Relaxed structures: amorphous SiO2/HfO2 with an oxide layer of 50% Eu and 50% Lu

Each slab has the added oxide between SiO2 below and HfO2 above. Learned potentials melted, quenched and relaxed it. DFT then relaxed only its middle, for up to 12 steps.

A slab (Eu4Hf24Lu4O108Si24), relaxed in r2SCAN:
164
Lattice="10.5 0 0 0 10.5 0 0 0 29" pbc="T T F"
O 0.8 4.905 5.203
O 2.121 7.28 5.187
O 0.813 2.128 5.548
O 3.674 9.359 5.492
O 4.831 1.484 5.596
O 10.127 7.461 5.558
O 3.021 3.514 5.664
Si 0.868 6.426 5.77
O 6.137 9.443 5.827
Si 1.425 3.586 5.951
O 0.05 10.174 5.961
Si 4.831 10.38 6.07
Si 3.241 7.932 6.159
O 5.405 4.219 6.337
O 4.287 6.705 6.343
Si 4.372 2.923 6.352
Si 9.913 8.779 6.511
O 6.742 6.724 6.579
Si 0.687 0.964 6.698
O 8.355 8.876 6.741
Si 6.857 8.357 6.823
Si 5.452 5.758 6.95
O 2.126 0.716 7.441
O 1.055 6.288 7.389
O 1.073 3.748 7.527
O 2.691 8.242 7.676
O 4.603 10.493 7.663
O 10.264 1.556 7.922
O 4.023 2.496 7.895
O 0.096 8.623 7.974
Si 3.498 0.993 8.293
Si 1.317 7.613 8.279
O 6.269 8.581 8.309
O 5.309 5.519 8.557
Si 0.381 2.865 8.681
O 9.598 3.628 9.302
O 1.492 2.735 9.829
O 1.594 7.178 9.803
O 3.243 0.839 9.881
Si 6.285 8.365 9.919
O 7.099 4.186 9.981
Si 5.902 5.312 10.028
O 6.425 6.824 10.403
O 4.881 9.049 10.443
Si 8.595 3.854 10.542
O 7.48 9.138 10.703
Si 2.207 1.718 10.849
O 4.788 4.727 10.984
Si 2.034 7.278 11.34
O 0.974 0.784 11.353
O 8.55 2.467 11.419
O 9.002 5.099 11.44
O 10.003 9.047 11.45
O 2.14 9.03 11.528
Si 3.9 8.906 11.694
O 3.613 7.283 11.813
Si 8.438 9.172 12.015
O 3.021 2.315 12.058
Si 0.746 9.891 12.093
Eu 5.016 3.129 12.347
O 1.049 6.596 12.328
O 8.342 0.132 12.721
O 4.293 9.937 12.837
Si 8.337 1.767 12.869
Lu 9.595 6.311 12.857
O 8.245 7.976 13.09
O 6.901 2.252 13.437
O 0.664 9.887 13.664
O 5.476 4.685 13.847
O 9.496 2.046 13.977
O 2.837 4.822 14.138
O 10.41 4.758 14.088
Si 4.559 10.355 14.43
O 4.463 1.486 14.673
Si 1.34 5.234 14.708
Si 4.327 5.322 14.755
O 5.964 9.732 14.874
O 1.355 6.78 15.1
O 4.36 6.891 15.207
O 3.399 9.62 15.281
Lu 10.027 10.441 15.324
Eu 6.453 2.771 15.658
Hf 9.788 3.189 15.675
Lu 6.697 8.081 15.806
Eu 2.747 2.473 15.929
O 8.128 4.329 15.931
O 1.199 4.236 16.019
O 0.706 1.602 16.098
O 4.488 4.352 16.084
Hf 2.588 7.991 16.074
O 8.405 9.181 16.194
O 8.386 1.556 16.303
O 0.945 9.14 16.43
O 5.994 1.2 17.491
O 6.508 6.447 17.539
Hf 7.859 0.042 17.643
O 2.84 6.427 17.604
O 3.025 1.04 17.658
O 9.806 3.713 17.745
O 6.183 9.076 17.718
O 9.756 6.348 17.809
O 2.949 3.725 17.912
O 6.307 3.847 17.863
O 3.067 8.974 17.918
O 9.849 0.161 18.014
Hf 8.137 5.024 18.029
Lu 1.068 5.039 18.127
Hf 4.601 5.044 18.072
Hf 1.295 10.303 18.07
Hf 4.622 10.392 18.293
Eu 9.81 2.156 19.346
Hf 6.439 7.683 19.318
O 7.772 1.153 19.373
Hf 6.32 2.49 19.39
O 4.65 6.564 19.442
Hf 2.843 7.588 19.423
Hf 9.784 7.559 19.424
O 1.33 1.188 19.547
Hf 2.848 2.455 19.456
O 8.047 6.438 19.642
O 1.125 6.552 19.649
O 8.167 8.954 19.568
O 4.613 1.3 19.709
O 1.066 9.017 19.661
O 8.011 3.804 19.767
O 4.617 3.892 19.817
O 1.208 3.781 19.858
O 4.691 9.082 19.874
O 2.871 2.672 21.478
O 6.368 2.673 21.48
O 9.87 2.668 21.482
O 2.87 7.92 21.494
O 6.368 7.921 21.494
O 9.869 7.917 21.492
O 2.87 5.198 21.679
O 6.375 5.198 21.683
O 9.872 5.196 21.679
O 2.87 10.446 21.681
O 6.373 10.446 21.683
O 9.871 10.441 21.686
Hf 1.121 4.083 21.964
Hf 4.621 4.086 21.964
Hf 8.123 4.084 21.967
Hf 1.122 9.331 21.977
Hf 4.621 9.333 21.977
Hf 8.12 9.331 21.979
Hf 2.872 1.422 23.063
Hf 6.371 1.421 23.064
Hf 9.872 1.417 23.066
Hf 2.871 6.665 23.073
Hf 6.373 6.667 23.075
Hf 9.873 6.664 23.073
O 1.124 2.712 23.434
O 4.617 2.714 23.435
O 8.117 2.71 23.436
O 1.121 7.959 23.449
O 4.62 7.959 23.449
O 1.121 0.274 23.496
O 4.621 0.275 23.494
O 8.121 0.272 23.499
O 1.12 5.518 23.495
O 4.621 5.519 23.493
O 8.126 5.517 23.497
O 8.116 7.958 23.451

A slab (Eu4Hf24Lu4O108Si24), relaxed in r2SCAN:
164
Lattice="10.5 0 0 0 10.5 0 0 0 29" pbc="T T F"
O 8.537 1.519 5.199
O 7.627 9.33 5.235
O 7.318 6.586 5.301
O 9.685 7.836 5.431
O 0.241 3.421 5.542
O 8.149 4.062 5.474
O 1.026 5.926 5.705
O 5.529 4.662 5.846
Si 7.677 0.293 5.93
Si 9.214 2.897 5.858
Si 8.112 7.9 5.865
Si 7.079 5.138 6.036
O 2.837 4.144 6.093
Si 1.261 4.443 6.343
Si 0.442 7.311 6.284
O 6.146 0.677 6.363
O 1.574 8.473 6.55
Si 4.309 4.074 6.772
O 4.557 2.524 7.084
O 8.451 0.153 7.348
O 9.367 2.627 7.456
O 7.882 7.853 7.486
O 7.405 5.312 7.627
Si 5.653 1.527 7.683
O 10.353 6.924 7.735
O 3.285 7.091 7.848
Si 2.449 8.462 7.933
O 0.984 4.418 7.963
Si 8.473 1.536 8.216
O 4.376 4.827 8.206
O 7.002 2.208 8.286
O 3.362 9.729 8.281
Si 7.291 6.694 8.476
O 5.745 7.101 8.624
O 2.408 1.858 8.75
Si 4.351 6.326 8.782
O 4.968 0.907 8.982
Si 3.386 0.604 9.171
Si 1.528 3.224 9.178
O 1.426 8.413 9.19
Si 0.054 7.546 9.299
O 8.772 0.878 9.694
Eu 9.356 4.674 9.75
O 8.024 6.468 9.828
O 9.519 8.797 9.764
O 0.166 2.83 9.851
O 2.424 4.119 10.165
O 3.962 6.226 10.33
O 0.167 6.324 10.287
Si 8.741 9.972 10.455
O 3.226 0.236 10.726
Si 3.283 5.017 11.18
O 8.471 3.599 11.412
O 7.994 9.89 11.81
O 4.254 4.117 12.052
O 3.183 8.442 12.115
Si 2.826 10.013 12.081
O 1.219 10.269 12.238
O 2.399 5.834 12.345
O 9.633 1.361 12.68
Si 8.703 2.762 12.704
Si 2.871 7.204 13.131
Si 0.205 0.347 13.325
O 3.524 0.185 13.377
O 7.407 2.206 13.478
O 9.593 3.74 13.781
O 9.499 6.545 13.908
O 4.224 6.651 13.919
O 9.882 9.499 13.893
Lu 7.731 0.066 13.953
Lu 3.793 4.416 14.045
O 1.699 7.667 14.15
O 4.561 2.495 14.433
Si 9.034 5.117 14.547
Si 4.377 0.905 14.568
O 0.921 1.065 14.581
Si 9.338 8.05 14.581
O 5.859 0.308 14.734
O 7.754 8.35 14.731
O 7.445 5.019 14.792
O 1.986 4.495 15.161
Eu 5.969 6.743 15.378
Eu 6.633 2.865 15.543
Lu 0.578 3.021 15.493
O 8.592 1.185 15.733
Eu 1.775 9.655 15.776
O 3.517 0.64 15.918
O 4.957 4.704 15.928
O 9.853 4.834 15.936
Lu 1.51 6.415 15.963
O 10.195 7.965 15.966
O 3.142 7.966 16.184
O 0.051 2.759 17.547
O 7.969 3.078 17.519
O 5.524 6.83 17.533
O 0.143 10.026 17.535
O 5.36 2.573 17.574
O 2.76 2.748 17.566
O 8.162 6.37 17.612
Hf 9.098 1.021 17.66
O 2.901 6.036 17.682
O 8.096 9.699 17.657
Hf 4.003 4.334 17.771
O 0.263 6.316 17.846
O 2.696 9.84 17.844
O 5.211 9.791 17.791
Hf 3.949 0.997 18.012
Hf 9.242 4.654 18.026
Hf 3.916 8.113 18.02
Hf 9.284 8.09 17.985
O 7.714 1.12 19.177
Hf 1.361 2.739 19.207
Hf 6.645 2.855 19.176
Hf 6.654 6.409 19.178
Hf 6.641 9.804 19.186
Hf 1.582 6.126 19.326
Hf 1.272 9.882 19.274
O 5.239 4.583 19.389
O 2.443 7.966 19.421
O 2.515 1.098 19.503
O 2.567 4.375 19.488
O 7.767 4.636 19.459
O 7.768 8.059 19.451
O 10.45 1.076 19.632
O 10.494 4.491 19.644
O 10.402 8.261 19.639
O 5.232 1.103 19.668
O 5.234 8.038 19.72
O 1.104 2.816 21.323
O 6.352 2.821 21.303
O 1.103 6.321 21.326
O 6.35 6.325 21.305
O 1.104 9.823 21.325
O 6.349 9.832 21.301
O 3.822 2.823 21.507
O 9.077 2.818 21.511
O 3.82 6.325 21.503
O 9.077 6.321 21.513
O 3.82 9.824 21.505
O 9.076 9.82 21.509
Hf 4.939 1.074 21.785
Hf 10.194 1.069 21.805
Hf 4.938 4.574 21.786
Hf 10.192 4.569 21.808
Hf 4.937 8.076 21.784
Hf 10.193 8.072 21.808
Hf 2.359 2.82 22.905
Hf 7.6 2.819 22.892
Hf 2.359 6.322 22.906
Hf 7.6 6.322 22.892
Hf 2.359 9.822 22.906
Hf 7.6 9.823 22.89
O 1.063 1.073 23.282
O 3.508 1.071 23.323
O 6.307 1.078 23.262
O 8.749 1.068 23.324
O 1.062 4.571 23.282
O 3.506 4.573 23.32
O 6.306 4.576 23.259
O 8.746 4.569 23.323
O 1.063 8.073 23.283
O 3.507 8.072 23.322
O 6.307 8.081 23.255
O 8.747 8.072 23.325

A slab (Eu4Hf24Lu4O108Si24), relaxed in r2SCAN:
164
Lattice="10.5 0 0 0 10.5 0 0 0 29" pbc="T T F"
O 0.289 7.352 5.139
O 8.168 8.371 5.138
O 7.539 0.433 5.297
O 8.546 5.795 5.347
O 2.95 8.216 5.344
O 5.524 9.154 5.269
O 7.878 3.098 5.673
Si 9.219 7.242 5.672
Si 7.068 9.426 5.739
O 3.415 0.221 5.999
O 10.325 4.081 6.044
Si 4.06 9.236 5.998
O 9.895 1.526 6.066
Si 1.636 7.568 6.065
Si 8.265 1.59 6.174
O 1.94 2.366 6.192
Si 8.732 4.411 6.165
Si 0.412 2.685 6.609
O 2.099 6.208 6.838
Si 2.875 1.327 7.043
O 9.375 7.399 7.289
O 1.203 8.597 7.255
O 7.112 9.356 7.371
O 4.313 8.902 7.55
O 4.19 2.051 7.689
O 8.316 4.594 7.709
O 7.849 1.303 7.753
O 9.588 9.929 8.003
O 6.385 6.811 8.056
Si 10.303 8.498 8.053
O 1.874 0.763 8.233
O 0.317 2.795 8.238
O 5.764 4.244 8.238
O 3.12 4.274 8.263
Si 2.657 5.803 8.313
Si 8.041 10.284 8.339
Si 6.981 5.312 8.477
Si 4.426 3.384 8.592
Si 5.102 7.793 8.55
O 3.954 6.67 8.769
Si 0.969 1.698 9.201
O 1.578 6.056 9.51
O 10.341 7.996 9.574
O 10.32 0.911 9.95
O 5.274 8.584 9.925
O 7.401 5.255 10.011
O 7.975 10.305 9.974
O 4.771 2.792 10.108
O 1.878 2.373 10.351
Si 0.743 7.024 10.494
Si 9.148 0.455 10.952
Lu 7.564 3.713 11.276
O 1.632 8.148 11.334
O 2.178 0.007 11.501
O 10.383 6.183 11.543
Lu 3.96 8.868 11.48
O 8.588 1.794 11.697
Si 4.843 2.276 11.653
Si 2.051 1.655 11.802
O 5.346 0.728 11.896
O 9.962 9.857 11.892
Si 1.028 9.483 12.204
O 3.403 2.303 12.377
O 5.865 3.289 12.419
O 4.173 7.061 12.359
O 8.602 4.647 12.749
O 0.866 1.742 12.814
Si 9.829 5.737 13.021
Si 5.416 0.137 13.513
O 4.012 9.757 13.532
O 6.593 9.562 13.586
Eu 9.713 2.706 13.707
O 3.475 4.712 13.724
O 0.394 4.75 13.739
Si 4.075 6.216 13.708
O 1.39 9.218 13.718
O 9.382 7.031 13.879
O 5.59 5.938 14.3
Eu 7.193 7.511 14.336
O 5.253 1.434 14.502
Lu 5.342 3.751 14.584
O 3.186 7.022 14.847
Hf 2.889 8.927 15.12
Lu 1.905 4.408 15.219
O 8.933 1.795 15.488
O 0.861 2.606 15.665
O 8.107 5.729 15.937
O 6.481 3.335 16.293
O 3.809 3.755 16.265
O 7.34 8.376 16.295
O 4.472 9.546 16.311
Eu 9.811 7.182 16.378
O 1.417 9.054 16.425
O 0.793 5.55 16.516
Si 10.052 2.196 16.557
Eu 4.608 1.397 16.752
Hf 7.71 4.427 17.336
O 9.637 3.52 17.433
Hf 6.046 8.994 17.618
O 10.191 1.107 17.791
O 2.644 0.877 17.887
O 6.17 0.414 18.044
Hf 4.122 4.535 18.084
O 2.712 6 18.115
O 6.035 5.385 18.165
Hf 1.05 9.983 18.15
O 9.402 5.972 18.272
O 10.043 8.605 18.36
Hf 0.746 4.892 18.498
O 4.762 2.723 18.742
O 2.412 3.616 18.828
O 4.765 7.947 18.845
O 7.676 2.962 19.108
O 7.397 8.14 19.096
O 2.151 8.948 19.35
Hf 2.739 1.796 19.65
Hf 9.505 2.039 19.626
Hf 6.268 1.613 19.694
Hf 6.137 6.681 19.736
Hf 2.846 7.213 19.676
Hf 9.29 7.326 19.689
O 0.086 3.594 19.857
O 0.875 6.311 20.024
O 0.907 0.822 20.061
O 7.974 0.667 20.244
O 4.338 5.738 20.208
O 4.386 0.75 20.26
O 7.897 5.897 20.288
O 2.626 1.879 21.828
O 6.123 1.875 21.826
O 9.626 1.873 21.826
O 2.619 7.127 21.822
O 6.125 7.124 21.824
O 9.628 7.124 21.824
O 2.624 4.6 22.017
O 6.126 4.599 22.018
O 9.625 4.596 22.014
O 6.125 9.849 22.016
O 9.625 9.848 22.015
O 2.626 9.852 22.019
Hf 0.876 0.469 22.309
Hf 4.376 0.469 22.31
Hf 7.876 0.466 22.309
Hf 0.874 5.718 22.306
Hf 4.375 5.716 22.306
Hf 7.877 5.715 22.307
Hf 2.624 3.133 23.411
Hf 6.125 3.131 23.409
Hf 9.625 3.132 23.409
Hf 2.623 8.381 23.407
Hf 6.125 8.381 23.406
Hf 9.625 8.38 23.407
O 0.875 1.841 23.782
O 4.376 1.841 23.783
O 7.875 1.84 23.778
O 0.873 4.282 23.835
O 4.374 4.283 23.836
O 7.877 4.282 23.837
O 0.874 7.09 23.78
O 4.371 7.091 23.773
O 7.877 7.09 23.776
O 0.874 9.532 23.836
O 4.375 9.531 23.836
O 7.874 9.531 23.835

A slab (Eu4Hf24Lu4O108Si24), relaxed in r2SCAN:
164
Lattice="10.5 0 0 0 10.5 0 0 0 29" pbc="T T F"
O 8.62 4.161 5.117
O 5.714 4.137 5.309
O 0.747 5.16 5.275
O 2.702 7.331 5.402
O 5.277 7.773 5.589
O 3.892 2.138 5.737
O 7.341 6.293 5.726
Si 7.195 4.681 5.787
Si 10.064 4.243 5.936
O 3.81 9.864 5.914
O 3.202 4.806 6.025
Si 2.022 5.938 5.992
Si 4.367 3.67 6.16
Si 3.845 8.242 6.157
O 0.061 2.708 6.286
Si 6.628 7.547 6.443
O 7.486 8.92 6.375
O 9.301 0.423 6.555
Si 3.911 0.792 6.695
Si 8.727 9.537 7.206
O 7.202 4.192 7.325
O 9.757 8.275 7.288
Si 9.943 1.676 7.41
O 9.688 4.899 7.388
O 1.394 6.51 7.374
O 2.667 0.768 7.705
O 5.21 1.019 7.691
O 4.679 3.568 7.749
O 3.847 7.892 7.761
O 6.277 7.185 8.009
Si 0.535 7.675 8.095
Si 8.517 4.153 8.245
O 1.433 8.998 8.339
O 8.979 2.593 8.361
O 0.371 0.977 8.541
Si 1.675 0.043 8.742
Si 5.148 2.332 8.678
O 8.257 10.079 8.657
Si 4.896 7.31 8.867
O 6.649 2.053 9.317
O 10.32 7.207 9.495
O 4.829 8.814 9.611
Si 7.651 0.741 9.745
O 8.575 4.612 9.782
O 4.108 2.114 9.907
O 5.12 6.33 10.12
O 2.265 0.168 10.226
O 7.718 7.174 10.63
O 8.79 1.257 10.706
Si 9.358 7.22 10.818
O 6.67 10.364 10.756
Si 5.359 9.463 10.947
Si 3.321 1.156 10.956
Si 9.311 4.394 11.236
O 0.13 3.366 11.346
Si 6.263 6.765 11.312
O 4.358 0.072 11.702
O 9.778 5.882 11.653
O 9.744 8.493 11.745
O 2.509 2.123 11.927
O 5.703 8.226 11.957
O 8.314 3.733 12.299
O 6.272 5.569 12.318
Si 1.365 3.148 12.466
Lu 9.233 1.765 12.626
O 1.959 4.573 12.824
O 8.522 10.321 13.248
Si 9.34 8.938 13.261
Eu 6.209 0.318 13.712
O 0.61 2.326 13.676
Lu 6.693 4.112 13.713
O 8.255 7.839 13.83
O 4.995 2.133 14.049
O 7.681 2.105 14.044
O 0.153 8.963 14.224
Lu 2.703 5.392 14.499
O 4.747 6.036 14.65
O 2.771 7.739 14.754
O 7.725 5.465 15.031
O 5.226 8.807 15.142
Si 8.233 6.981 15.188
Si 4.307 7.477 15.332
O 2.837 3.625 15.528
Hf 1.027 8.068 15.768
O 6.605 0.516 15.887
Lu 0.957 2.191 15.917
Hf 4.395 2.46 15.911
O 9.732 7.03 15.851
Hf 8.063 2.198 16.036
O 6.303 3.41 15.978
O 9.658 3.42 16.055
O 9.632 0.847 16.247
O 2.902 1.029 16.157
O 7.216 7.565 16.336
O 1.579 6.126 16.366
O 4.156 6.917 16.892
Hf 6.332 9.38 16.869
Eu 6.193 5.5 16.989
Eu 10.031 5.242 17.338
O 1.367 9.073 17.451
O 4.381 4.297 17.733
O 1.339 3.95 17.823
O 4.568 9.498 17.829
O 4.662 1.704 17.913
O 8.082 9.521 17.871
O 1.02 1.23 18.019
Hf 2.805 5.486 17.951
Hf 3.008 0.42 18.109
O 7.915 1.848 18.058
O 8.007 4.847 18.121
Hf 9.518 0.447 18.248
O 6.043 6.988 18.842
O 10.251 7.009 18.82
O 2.783 7.018 19.228
Eu 8.103 7.839 19.345
Hf 4.457 3.078 19.397
Hf 8.205 3.306 19.428
Hf 1.123 8.281 19.381
Hf 4.653 8.253 19.443
Hf 1.055 2.791 19.474
O 2.858 1.781 19.646
O 9.755 1.837 19.697
O 2.867 4.345 19.847
O 10.004 9.547 19.796
O 2.83 9.563 19.817
O 6.286 3.852 19.9
O 9.961 4.298 19.855
O 6.255 9.363 19.968
O 1.096 3.07 21.524
O 4.595 3.075 21.522
O 8.103 3.07 21.524
O 1.099 8.319 21.532
O 4.598 8.324 21.529
O 8.107 8.319 21.533
O 1.095 0.347 21.727
O 4.596 0.349 21.721
O 8.099 0.345 21.726
O 1.097 5.598 21.725
O 4.599 5.602 21.717
O 8.1 5.598 21.721
Hf 2.848 4.487 22.005
Hf 6.348 4.488 22.005
Hf 9.849 4.485 22.01
Hf 2.845 9.736 22.014
Hf 6.347 9.736 22.014
Hf 9.849 9.733 22.018
Hf 1.096 1.825 23.112
Hf 4.596 1.825 23.106
Hf 8.097 1.822 23.11
Hf 1.099 7.07 23.116
Hf 4.6 7.071 23.111
Hf 8.102 7.069 23.115
O 2.847 0.679 23.536
O 6.345 0.678 23.534
O 9.845 0.677 23.54
O 2.845 3.12 23.48
O 6.345 3.119 23.476
O 9.846 3.118 23.485
O 2.852 5.925 23.533
O 6.349 5.925 23.532
O 9.848 5.923 23.538
O 2.847 8.367 23.488
O 6.35 8.367 23.485
O 9.852 8.366 23.494

A slab (Eu4Hf24Lu4O108Si24), relaxed in r2SCAN:
164
Lattice="10.5 0 0 0 10.5 0 0 0 29" pbc="T T F"
O 3.919 6.022 5.445
O 6.755 5.609 5.454
O 9.316 6.219 5.462
O 10.026 8.776 5.461
O 8.464 3.611 5.629
O 1.366 6.71 5.627
O 8.96 0.891 5.843
Si 8.218 5.173 6.028
Si 10.4 7.28 6.029
O 2.693 2.35 6.141
Si 5.292 5.45 6.128
O 5.055 3.831 6.196
O 0.951 0.298 6.309
Si 9.948 10.167 6.311
Si 8.991 2.382 6.548
Si 2.692 6.386 6.479
O 4.995 1.237 6.836
Si 4.161 2.634 6.813
O 0.071 2.704 6.82
Si 1.38 1.749 6.907
O 3.12 7.67 7.373
O 5.299 9.043 7.447
O 5.401 6.365 7.495
O 2.547 5.173 7.572
O 8.339 5.241 7.647
O 10.437 7.407 7.66
O 9.418 9.768 7.809
O 8.08 2.36 7.902
Si 5.199 0.071 7.962
Si 4.609 7.704 8.03
O 3.86 3.095 8.335
O 1.715 1.569 8.47
O 6.625 0.3 8.67
Si 9.597 8.398 8.659
O 3.906 0.121 8.94
Si 3.162 4.442 8.9
O 8.208 7.57 8.928
Si 8.342 5.941 9.088
Si 7.583 1.491 9.196
Si 2.852 1.184 9.579
O 9.87 5.59 9.582
O 4.624 7.796 9.64
O 1.679 4.064 9.68
O 10.433 8.636 9.975
O 6.534 2.412 10.062
O 3.838 5.279 10.08
O 8.768 1.004 10.169
O 7.437 5.216 10.204
Si 0.526 4.963 10.462
O 3.848 2.258 10.552
O 1.998 0.635 10.786
Si 5.383 2.612 11.137
O 1.47 6.165 11.092
Si 4.909 7.764 11.243
Si 2.968 5.621 11.478
O 6.167 6.841 11.639
Eu 1.202 9.176 11.613
O 5.556 4.168 11.659
O 10.317 4.243 11.73
Si 6.752 5.339 11.671
Si 8.837 0.661 11.803
O 4.963 9.174 11.924
O 3.655 6.986 12.015
O 7.449 0.056 12.266
O 10.12 10.359 12.327
Lu 2.799 1.929 12.505
O 8.98 2.137 12.522
O 2.867 4.377 12.503
O 5.261 1.84 12.56
Si 10.03 3.258 12.982
O 2.693 10.48 13.02
O 7.388 5.053 13.115
O 1.01 2.648 13.414
Lu 5.823 10.267 13.398
O 1.613 8.489 14.065
Eu 5.418 3.809 14.168
Si 2.507 9.808 14.446
O 3.61 2.479 14.534
O 9.527 3.665 14.463
Hf 2.157 4.269 14.597
O 0.857 5.733 14.783
O 6.769 8.988 14.799
O 3.84 5.246 14.871
O 4.027 9.652 15.005
O 9.046 7.351 15.064
Lu 8.223 5.261 15.191
Eu 10.226 1.38 15.37
O 1.678 0.226 15.497
Eu 4.52 7.387 15.497
Hf 0.574 7.543 15.5
O 9.226 9.934 15.462
Si 8.166 8.71 15.585
O 6.891 3.447 15.731
O 6.464 6.349 15.74
O 1.669 3.008 16.11
Lu 3.291 1.316 16.468
O 2.322 7.234 16.503
O 7.922 8.324 17.177
O 5.23 1.905 17.422
O 10.2 1.841 17.53
O 8.003 5.085 17.488
O 0.088 8.012 17.501
O 5.146 7.981 17.496
Hf 6.573 3.428 17.724
O 0.108 5.072 17.734
O 5.406 5.051 17.768
Hf 6.761 6.767 17.814
Hf 1.175 3.29 18.048
Hf 1.489 6.607 18.248
O 3.551 10.246 18.184
O 2.537 4.792 18.428
O 2.68 2.079 18.47
O 8.225 10.286 18.906
O 8.057 3.064 19.049
Hf 9.339 8.642 19.059
Hf 4.32 8.695 19.144
Hf 4.419 1.386 19.24
Hf 9.22 5.056 19.212
Hf 9.306 1.331 19.292
Hf 4.232 5.252 19.346
O 8.225 6.862 19.293
O 3.057 7.103 19.346
O 5.237 3.319 19.679
O 5.561 6.804 19.714
O 0.108 10.241 19.735
O 0.098 3.305 19.755
O 0.184 6.719 19.779
O 5.471 10.26 19.808
O 4.229 1.53 21.37
O 9.479 1.535 21.368
O 4.233 5.031 21.37
O 9.483 5.037 21.369
O 4.235 8.536 21.373
O 9.486 8.529 21.371
O 1.504 1.53 21.564
O 6.754 1.531 21.567
O 1.508 5.031 21.566
O 6.758 5.032 21.564
O 1.513 8.53 21.564
O 6.76 8.529 21.566
Hf 0.39 3.281 21.851
Hf 5.64 3.282 21.854
Hf 0.392 6.782 21.855
Hf 5.644 6.78 21.855
Hf 0.393 10.279 21.851
Hf 5.641 10.28 21.855
Hf 2.975 1.529 22.953
Hf 8.225 1.531 22.952
Hf 2.975 5.028 22.954
Hf 8.227 5.031 22.954
Hf 2.979 8.53 22.956
Hf 8.229 8.53 22.954
O 4.267 3.28 23.323
O 9.517 3.283 23.32
O 4.27 6.778 23.324
O 9.521 6.781 23.326
O 4.27 10.282 23.328
O 9.519 10.283 23.319
O 1.826 3.278 23.38
O 7.077 3.283 23.381
O 1.829 6.781 23.384
O 7.08 6.78 23.383
O 1.828 10.279 23.38
O 7.079 10.279 23.381

A slab (Eu4Hf24Lu4O108Si24), relaxed in r2SCAN:
164
Lattice="10.5 0 0 0 10.5 0 0 0 29" pbc="T T F"
O 10.09 9.16 5.118
O 9.346 1.275 5.202
O 10.116 6.56 5.187
O 9.196 4.045 5.333
O 2.081 8.043 5.427
Si 0.441 7.893 5.699
O 7.469 5.895 5.868
Si 9.2 10.285 5.893
Si 9.087 5.543 5.978
O 4.703 9.292 6.017
O 7.614 9.796 5.99
Si 9.341 2.633 6.122
O 5.853 1.203 6.184
O 4.55 5.86 6.174
Si 3.198 8.731 6.499
Si 6.062 10.117 6.529
O 5.995 3.833 6.645
Si 6.083 5.442 6.641
O 0.166 2.857 7.024
Si 6.465 2.39 7.127
O 8.076 2.392 7.102
O 2.293 9.936 7.093
O 0.282 7.858 7.34
O 10.027 10.475 7.299
O 1.754 5.787 7.442
Si 3.392 6.002 7.375
O 9.614 5.577 7.555
O 3.493 7.612 7.652
Si 1.002 10.329 7.993
O 6.267 6.156 8.084
O 6.15 9.936 8.145
Si 0.398 6.431 8.151
O 3.85 4.76 8.345
O 1.461 1.271 8.574
O 6.029 2.026 8.645
Si 0.568 2.601 8.566
O 1.338 3.888 9.152
Si 6.556 0.493 9.313
O 0.307 9.797 9.396
Si 6.386 6.639 9.619
O 8.17 0.366 9.67
O 9.985 2.069 9.724
Si 2.827 4.398 9.665
O 0.364 6.731 9.695
Si 9.752 0.415 10.013
O 7.442 7.841 10.065
O 6.68 5.152 10.223
O 5.152 7.49 10.334
O 2.596 5.808 10.495
O 3.308 3.149 10.581
O 5.902 10.215 10.584
Si 1.377 6.829 10.969
Si 6.23 8.622 11.005
O 2.4 0.572 11.322
O 1.636 8.407 11.322
O 10.28 0.21 11.578
Si 7.186 4.624 11.639
O 8.811 4.839 11.742
Si 2.962 2.056 11.796
Si 1.355 9.942 11.938
O 6.86 3.055 11.973
O 0.625 6.097 12.191
O 4.406 1.851 12.503
O 6.486 8.546 12.559
Eu 9.945 2.433 12.655
O 1.751 2.701 12.714
O 6.462 5.555 12.732
Si 9.683 5.737 12.884
Si 5.84 2.321 13.144
O 1.35 9.902 13.518
O 9.038 7.017 13.566
O 10.022 4.445 13.838
O 6.717 1.235 13.86
O 5.369 3.607 14.081
Si 6.045 5.055 14.253
Lu 7.086 7.633 14.32
O 9.579 1.792 14.623
Eu 1.813 4.27 14.699
O 5.197 6.347 14.709
O 2.055 6.345 14.919
O 7.419 5.247 15.061
Eu 1.282 8.373 15.179
Lu 8.843 3.802 15.692
Eu 7.861 0.568 15.751
O 6.972 8.967 15.904
O 3.224 8.539 16.081
O 10.17 9.739 16.148
O 0.357 3.593 16.194
O 3.316 4.216 16.207
Lu 3.816 6.391 16.233
Lu 0.55 1.225 16.355
O 7.211 2.684 16.37
O 9.466 1.834 17.52
O 1.268 7.774 17.718
O 8.634 4.58 17.808
O 5.075 5.041 17.825
O 4.99 7.596 17.753
O 8.517 7.557 17.774
O 1.693 10.379 17.77
O 1.671 2.395 17.892
O 5.036 10.153 17.915
O 8.293 10.151 17.947
O 4.962 2.455 17.956
Hf 3.29 8.987 18.044
Hf 6.604 3.609 18.053
O 1.583 4.982 18.144
Hf 6.705 8.799 18.061
Hf 10.066 8.862 18.101
Hf 3.322 3.656 18.216
Hf 0.007 3.634 18.318
Hf 5.089 0.997 19.417
Hf 8.677 1.008 19.415
O 7.005 2.14 19.356
Hf 8.498 6.205 19.356
Hf 5.032 6.302 19.435
Hf 1.411 6.46 19.44
O 3.211 7.429 19.433
Hf 1.667 1.04 19.473
O 6.781 7.393 19.574
O 3.324 2.156 19.742
O 10.155 7.444 19.667
O 10.3 10.122 19.747
O 10.379 2.217 19.791
O 6.8 4.875 19.793
O 3.461 4.883 19.877
O 10.221 4.952 19.877
O 3.293 10.14 19.857
O 6.739 10.122 19.878
O 1.546 0.781 21.515
O 5.058 0.776 21.519
O 8.558 0.78 21.517
O 1.541 6.029 21.512
O 5.057 6.026 21.514
O 8.546 6.031 21.515
O 1.547 3.505 21.706
O 5.05 3.499 21.703
O 8.547 3.504 21.707
O 1.552 8.755 21.701
O 5.055 8.752 21.707
O 8.553 8.754 21.712
Hf 3.298 4.619 21.993
Hf 6.799 4.622 21.998
Hf 10.296 4.623 21.996
Hf 3.303 9.871 21.998
Hf 6.806 9.871 22.001
Hf 10.303 9.875 21.999
Hf 1.548 2.038 23.097
Hf 5.051 2.038 23.098
Hf 8.55 2.038 23.098
Hf 1.549 7.289 23.092
Hf 5.052 7.285 23.095
Hf 8.552 7.285 23.099
O 3.3 0.746 23.466
O 6.806 0.747 23.47
O 10.303 0.747 23.472
O 3.299 3.187 23.523
O 6.796 3.189 23.527
O 10.298 3.189 23.525
O 3.299 5.996 23.457
O 6.801 5.996 23.471
O 10.296 5.997 23.467
O 3.3 8.436 23.523
O 6.8 8.437 23.529
O 10.306 8.438 23.525
